Relaxed surfaces of Sc4GeN3 (P63/mmc)

Miller indices refer to the conventional cell with roughly a = 3.2 Å, c = 23.9 Å. A slab's termination, or an adsorbate's site, needn't be the most stable one. Unless it was free, the lattice is the bulk crystal's, which may come from another functional.

A (10-10) slab with O added as an adsorbate (16 Ge, 48 N, 1 O and 64 Sc atoms), relaxed in RPBE with the first 64 atoms held:
129
Lattice="6.4896 0 0 0 24.1884 0 0 0 30.8239" pbc="T T F"
Ge 0 18.141 6.484
Ge 3.245 18.141 6.484
Sc 1.622 15.89 7.281
Sc 4.867 15.89 7.281
Sc 1.622 20.392 7.281
Sc 4.867 20.392 7.281
N 0 14.805 8.17
N 3.245 14.805 8.17
N 0 21.477 8.17
N 3.245 21.477 8.17
Ge 1.622 18.141 9.001
Ge 4.867 18.141 9.001
Sc 1.622 13.47 9.218
Sc 4.867 13.47 9.218
Sc 1.622 22.812 9.218
Sc 4.867 22.812 9.218
N 0 12.212 10.022
N 3.245 12.212 10.022
N 0 24.071 10.022
N 3.245 24.071 10.022
Sc 0 15.999 10.062
Sc 3.245 15.999 10.062
Sc 0 20.283 10.062
Sc 3.245 20.283 10.062
Sc 1.622 1.145 10.944
Sc 4.867 1.145 10.944
Sc 1.622 10.949 10.944
Sc 4.867 10.949 10.944
N 1.622 14.821 10.974
N 4.867 14.821 10.974
N 1.622 21.461 10.974
N 4.867 21.461 10.974
N 0 2.559 11.762
N 3.245 2.559 11.762
N 0 9.535 11.762
N 3.245 9.535 11.762
Sc 0 13.452 11.92
Sc 3.245 13.452 11.92
Ge 0 18.141 11.903
Ge 3.245 18.141 11.903
Sc 0 22.831 11.92
Sc 3.245 22.831 11.92
Sc 1.622 3.742 12.543
Sc 4.867 3.742 12.543
Sc 1.622 8.352 12.543
Sc 4.867 8.352 12.543
N 1.622 12.131 12.77
N 4.867 12.131 12.77
N 1.622 24.151 12.77
N 4.867 24.151 12.77
Sc 1.622 15.981 12.926
Sc 4.867 15.981 12.926
Sc 1.622 20.301 12.926
Sc 4.867 20.301 12.926
Ge 0 6.047 13.407
Ge 3.245 6.047 13.407
Sc 0 1.273 13.653
Sc 3.245 1.273 13.653
Sc 0 10.821 13.653
Sc 3.245 10.821 13.653
N 0 14.8 13.806
N 3.245 14.8 13.806
N 0 21.482 13.806
N 3.245 21.482 13.806
N 1.622 2.707 14.522
N 4.867 2.707 14.52
N 1.622 9.386 14.522
N 4.867 9.387 14.521
Sc 1.622 13.367 14.67
Sc 4.867 13.366 14.67
Sc 1.622 22.914 14.669
Sc 4.867 22.916 14.669
Ge 1.622 18.141 14.935
Ge 4.867 18.141 14.934
Sc 3.252 3.887 15.401
Sc 6.483 3.887 15.401
Sc 3.25 8.206 15.4
Sc 6.484 8.206 15.4
N 0.001 0.038 15.553
N 3.244 0.038 15.553
N 0 12.056 15.554
N 3.244 12.056 15.554
Sc 0 15.838 15.782
Sc 3.245 15.838 15.782
Sc 0 20.444 15.781
Sc 3.245 20.444 15.781
Sc 1.622 1.354 16.4
Sc 4.867 1.36 16.409
Ge 1.622 6.05 16.37
Sc 1.622 10.735 16.402
Sc 4.867 10.733 16.407
Ge 4.867 6.042 16.508
N 1.622 14.651 16.562
N 4.867 14.651 16.562
N 1.622 21.629 16.56
N 4.867 21.629 16.56
N 3.256 2.729 17.352
N 6.479 2.729 17.352
N 3.249 9.369 17.353
N 6.485 9.369 17.353
Sc 0 13.24 17.378
Sc 3.245 13.24 17.378
Sc 0 23.044 17.38
Sc 3.245 23.044 17.38
Sc 1.622 3.896 18.237
N 1.622 0.113 18.299
N 4.867 0.114 18.29
Sc 4.867 3.898 18.313
Sc 1.622 8.194 18.253
Sc 4.867 8.178 18.279
N 1.622 11.976 18.304
N 4.867 11.977 18.3
Sc 3.247 1.379 19.113
Sc 6.488 1.379 19.113
Sc 0 10.721 19.106
Sc 3.245 10.721 19.106
Ge 0.071 6.045 19.327
Ge 3.174 6.045 19.327
N 1.622 2.711 20.066
N 4.867 2.681 20.186
N 1.622 9.374 20.157
N 4.867 9.409 20.165
Sc 3.27 8.309 21.032
Sc 6.465 8.309 21.032
Sc 0.06 3.792 21.093
Sc 3.185 3.792 21.093
Ge 4.867 6.081 21.773
Ge 1.622 6.244 22.016
O 1.622 4.401 22.406

A (10-10) slab (16 Ge, 48 N and 64 Sc atoms), relaxed in RPBE with the first 64 atoms held:
128
Lattice="6.4896 0 0 0 24.1884 0 0 0 30.8239" pbc="T T F"
Ge 0 18.141 6.484
Ge 3.245 18.141 6.484
Sc 1.622 15.89 7.281
Sc 4.867 15.89 7.281
Sc 1.622 20.392 7.281
Sc 4.867 20.392 7.281
N 0 14.805 8.17
N 3.245 14.805 8.17
N 0 21.477 8.17
N 3.245 21.477 8.17
Ge 1.622 18.141 9.001
Ge 4.867 18.141 9.001
Sc 1.622 13.47 9.218
Sc 4.867 13.47 9.218
Sc 1.622 22.812 9.218
Sc 4.867 22.812 9.218
N 0 12.212 10.022
N 3.245 12.212 10.022
N 0 24.071 10.022
N 3.245 24.071 10.022
Sc 0 15.999 10.062
Sc 3.245 15.999 10.062
Sc 0 20.283 10.062
Sc 3.245 20.283 10.062
Sc 1.622 1.145 10.944
Sc 4.867 1.145 10.944
Sc 1.622 10.949 10.944
Sc 4.867 10.949 10.944
N 1.622 14.821 10.974
N 4.867 14.821 10.974
N 1.622 21.461 10.974
N 4.867 21.461 10.974
N 0 2.559 11.762
N 3.245 2.559 11.762
N 0 9.535 11.762
N 3.245 9.535 11.762
Sc 0 13.452 11.92
Sc 3.245 13.452 11.92
Ge 0 18.141 11.903
Ge 3.245 18.141 11.903
Sc 0 22.831 11.92
Sc 3.245 22.831 11.92
Sc 1.622 3.742 12.543
Sc 4.867 3.742 12.543
Sc 1.622 8.352 12.543
Sc 4.867 8.352 12.543
N 1.622 12.131 12.77
N 4.867 12.131 12.77
N 1.622 24.151 12.77
N 4.867 24.151 12.77
Sc 1.622 15.981 12.926
Sc 4.867 15.981 12.926
Sc 1.622 20.301 12.926
Sc 4.867 20.301 12.926
Ge 0 6.047 13.407
Ge 3.245 6.047 13.407
Sc 0 1.273 13.653
Sc 3.245 1.273 13.653
Sc 0 10.821 13.653
Sc 3.245 10.821 13.653
N 0 14.8 13.806
N 3.245 14.8 13.806
N 0 21.482 13.806
N 3.245 21.482 13.806
N 1.622 2.708 14.521
N 4.867 2.707 14.52
N 1.622 9.386 14.521
N 4.867 9.387 14.52
Sc 1.622 13.367 14.67
Sc 4.867 13.367 14.67
Sc 1.622 22.915 14.669
Sc 4.867 22.915 14.669
Ge 1.622 18.141 14.936
Ge 4.867 18.141 14.936
Sc 3.247 3.887 15.398
Sc 6.488 3.887 15.398
Sc 3.247 8.207 15.399
Sc 6.488 8.207 15.399
N 0 0.036 15.554
N 3.245 0.036 15.554
N 0 12.057 15.554
N 3.245 12.057 15.554
Sc 0 15.838 15.781
Sc 3.245 15.838 15.781
Sc 0 20.443 15.781
Sc 3.245 20.443 15.781
Sc 1.622 1.356 16.402
Sc 4.867 1.356 16.403
Ge 1.622 6.047 16.421
Sc 1.622 10.737 16.402
Sc 4.867 10.737 16.404
Ge 4.867 6.046 16.476
N 1.622 14.651 16.563
N 4.867 14.651 16.563
N 1.622 21.63 16.563
N 4.867 21.63 16.563
N 3.246 2.722 17.352
N 6.489 2.722 17.352
N 3.246 9.37 17.352
N 6.489 9.37 17.352
Sc 0 13.24 17.378
Sc 3.245 13.24 17.378
Sc 0 23.04 17.378
Sc 3.245 23.04 17.378
N 1.622 0.116 18.304
N 4.867 0.117 18.304
Sc 1.622 3.897 18.259
Sc 4.867 3.898 18.268
Sc 1.622 8.194 18.26
Sc 4.867 8.193 18.269
N 1.622 11.975 18.304
N 4.867 11.976 18.304
Sc 0 1.371 19.107
Sc 3.244 1.371 19.107
Sc 0 10.719 19.108
Sc 3.245 10.719 19.108
Ge 0.023 6.045 19.315
Ge 3.222 6.045 19.315
N 1.622 2.71 20.154
N 4.867 2.711 20.158
N 1.622 9.381 20.154
N 4.867 9.382 20.158
Sc 0.001 3.798 21.043
Sc 3.244 3.798 21.043
Sc 0.001 8.292 21.044
Sc 3.243 8.292 21.044
Ge 4.867 6.045 21.831
Ge 1.622 6.044 21.865
